Relaxed point defects in Ag2Ga2Se3S (C2)

Each is one defect in a periodic cell, named by the atoms that it adds and removes. Nearby atoms may have rearranged, and its site needn't be the most stable one. Unless it was free, the lattice is the bulk crystal's, which may come from another functional.

B in place of one Ga atom (Ag12BGa11S6Se18), loosely relaxed in r2SCAN:
48
Lattice="-3.3673 9.017 -5.1589 3.3673 9.017 5.1589 5.555 0 -10.3725" pbc="T T T"
Se 3.208 13.225 -12.015
Se 3.322 7.369 -11.76
Ag 1.331 9.03 -11.321
Se 5.495 16.177 -10.404
Se 5.659 4.098 -10.113
Ag 3.629 12.016 -9.629
Ag 3.825 5.938 -9.5
Se 1.63 10.397 -8.978
B 5.993 2.895 -8.408
Ga 6.026 8.957 -8.404
Ga 6.029 14.902 -8.417
S 4.433 1.921 -7.847
S 4.15 7.773 -7.772
S 4.128 13.724 -7.823
Ga 2.434 3.013 -7.194
Ga 2.287 14.963 -7.161
Ga 2.258 8.944 -7.142
Se 0.471 7.413 -6.568
Se 0.482 13.449 -6.589
Se 6.656 10.375 -6.542
Ag 4.697 5.925 -6.113
Ag 4.608 11.978 -6.059
Ag -1.596 8.989 -5.923
Se 2.772 4.305 -5.177
Se 2.702 10.314 -5.191
Se 2.81 16.306 -5.214
Ag 0.888 6.016 -4.278
Ag 0.771 11.969 -4.329
Ag 7.145 9.011 -4.226
Se 5.057 7.424 -3.836
Se 5.065 13.455 -3.835
Se -1.378 10.571 -3.697
Ga 3.268 8.967 -3.261
Ga 3.246 2.934 -3.233
Ga 3.252 14.957 -3.245
S 1.391 1.723 -2.57
S 1.345 7.853 -2.591
S 1.408 13.712 -2.596
Ga -0.53 14.841 -2.027
Ga -0.558 9.04 -1.946
Ga -0.452 2.883 -1.797
Se 4.06 10.416 -1.478
Ag 1.778 5.997 -0.866
Ag 2.018 11.979 -0.824
Se 0.036 10.338 0.017
Ag 4.287 8.987 0.825
Se 2.245 7.406 1.384
Se 2.298 13.372 1.518

B in place of one Ga atom (Ag12BGa11S6Se18, charge +2), loosely relaxed in r2SCAN:
48
Lattice="-3.3673 9.017 -5.1589 3.3673 9.017 5.1589 5.555 0 -10.3725" pbc="T T T"
Se 3.463 12.876 -12.111
Se 3.252 7.434 -11.785
Ag 1.248 9.063 -11.328
Se 5.493 16.216 -10.435
Se 5.537 4.168 -10.176
Ag 3.7 5.987 -9.539
Ag 3.672 11.896 -9.392
Se 1.618 10.331 -8.972
B 5.685 2.925 -8.585
Ga 6.053 14.931 -8.449
Ga 6.074 8.908 -8.338
S 4.303 1.891 -7.924
S 4.126 13.794 -7.859
S 4.173 7.731 -7.795
Ga 2.328 3.005 -7.238
Ga 2.27 8.902 -7.132
Ga 2.279 14.985 -7.131
Se 0.462 13.466 -6.62
Se 0.567 7.3 -6.536
Ag -1.624 8.662 -6.5
Se 6.632 10.374 -6.52
Ag 4.57 11.983 -6.163
Ag 4.37 6.114 -5.945
Se 2.833 4.229 -5.206
Se 2.72 10.304 -5.211
Se 2.786 16.328 -5.19
Ag 0.93 12.042 -4.428
Ag 7.078 8.975 -4.281
Ag 0.982 5.919 -4.212
Se 5.035 13.403 -3.912
Se 5.026 7.459 -3.773
Ga 3.312 14.953 -3.276
Ga 3.277 2.893 -3.219
Ga 3.25 9.017 -3.233
Se -1.306 11.101 -3.219
S 1.296 7.895 -2.659
S 1.471 13.698 -2.602
S 1.385 1.761 -2.513
Ga -0.398 14.887 -2.066
Ga -0.517 2.884 -1.832
Ga -0.502 8.97 -1.732
Se 4.032 10.402 -1.421
Ag 1.796 6.035 -0.997
Ag 2.042 12 -0.815
Se 0.104 10.34 0.124
Ag 4.269 8.976 0.917
Se 2.22 7.328 1.337
Se 2.298 13.395 1.498
